Relaxed surfaces of V2O5 (P42/mbc)

Miller indices refer to the conventional cell with roughly a = 9.5 Å, c = 9.1 Å. A slab's termination, or an adsorbate's site, needn't be the most stable one. Unless it was free, the lattice is the bulk crystal's, which may come from another functional.

A (101) slab (80 O and 32 V atoms), relaxed in r2SCAN with the first 48 atoms held:
112
Lattice="9.508 0 0 0 13.1562 0 0 0 27.7628" pbc="T T F"
O 3.369 10.313 11.524
O 6.139 10.316 11.522
O 7.126 1.551 11.837
O 4.756 12.684 11.997
V 3.829 1.132 12.237
V 8.583 1.13 12.24
O 3.804 3.005 12.235
V 0 4.42 12.239
V 4.754 4.42 12.239
O 1.796 7.713 12.235
O 6.55 7.706 12.242
O 8.488 9.634 12.186
V 0 10.998 12.239
V 4.754 10.998 12.239
O 8.558 12.414 12.242
O 3.734 5.785 12.291
O 0.002 2.735 12.48
O 2.372 0.712 12.64
O 1.385 5.103 12.955
O 8.123 5.106 12.953
V 2.379 6.66 13.242
O 5.774 4.411 13.604
O 0.95 10.939 13.653
O 4.756 1.301 13.852
O 4.752 10.682 13.911
O 8.558 1.044 14.11
O 3.734 7.571 14.159
V 7.129 5.323 14.521
O 1.385 6.877 14.81
O 8.123 6.88 14.807
O 7.136 11.271 15.123
O 9.506 9.248 15.283
V 0 0.984 15.524
V 4.754 0.984 15.524
O 2.958 4.277 15.521
O 7.712 4.27 15.528
O 5.774 6.198 15.472
V 0 7.563 15.524
V 4.754 7.563 15.524
O 5.704 8.978 15.528
V 0.925 10.853 15.523
V 5.679 10.85 15.526
O 0.95 12.725 15.521
O 1.02 2.349 15.576
O 4.752 12.456 15.766
O 2.382 10.432 15.926
O 3.369 1.667 16.241
O 6.139 1.67 16.238
O 4.766 8.63 7.348
O 8.299 8.425 7.709
O 5.137 0.595 7.808
O 8.472 0.346 7.866
O 2.468 1.503 8.085
O 0.028 3.143 8.245
O 0.43 6.25 8.298
O 4.582 3.296 8.376
O 6.98 4.68 8.382
V 6.717 0.282 8.474
V 3.93 1.666 8.676
O 4.77 6.175 8.695
V 9.319 7.929 8.802
V 4.787 7.998 8.791
V 8.896 1.675 8.913
O 2.946 11.073 8.929
V 0.671 4.693 8.982
V 5.523 4.658 8.999
O 1.025 9.15 9.006
O 7.194 1.869 9.223
O 2.205 4.496 9.295
O 6.633 12.363 9.607
O 3.385 8.507 9.683
O 6.17 8.575 9.667
V 2.374 10.005 9.92
O 8.483 7.809 10.324
O 9.414 1.198 10.44
O 3.932 1.327 10.353
O 9.355 4.742 10.549
O 5.701 4.475 10.797
O 1 10.97 10.888
V 7.135 8.732 11.202
V 2.316 3.257 16.54
O 8.538 1.058 16.887
O 3.841 7.501 16.998
O 9.299 7.368 17.252
O 0.273 10.806 17.306
O 1.024 4.342 17.367
O 5.373 10.63 17.353
V 7.151 2.015 17.821
O 5.947 3.347 18.112
O 3.125 3.22 18.166
O 8.414 3.14 18.588
V 3.703 6.995 18.731
V 4.456 11.156 18.719
O 4.319 12.718 18.682
O 2.795 10.441 18.759
V 1.024 10.465 18.838
O 6.779 0.944 18.889
V 0.133 4.32 18.86
V 8.878 7.607 18.925
V 4.538 3.737 19.026
O 4.57 5.564 19.019
O 2.168 6.773 19.054
O 7.284 8.245 19.128
O 8.985 6.029 19.503
O 0.41 8.828 19.508
O 4.449 8.167 19.825
O 0.559 11.567 19.851
O 1.093 3.782 19.981
O 5.544 10.636 20.085
V 5.974 8.946 20.229
O 4.586 3.135 20.479
O 6.359 8.649 21.717
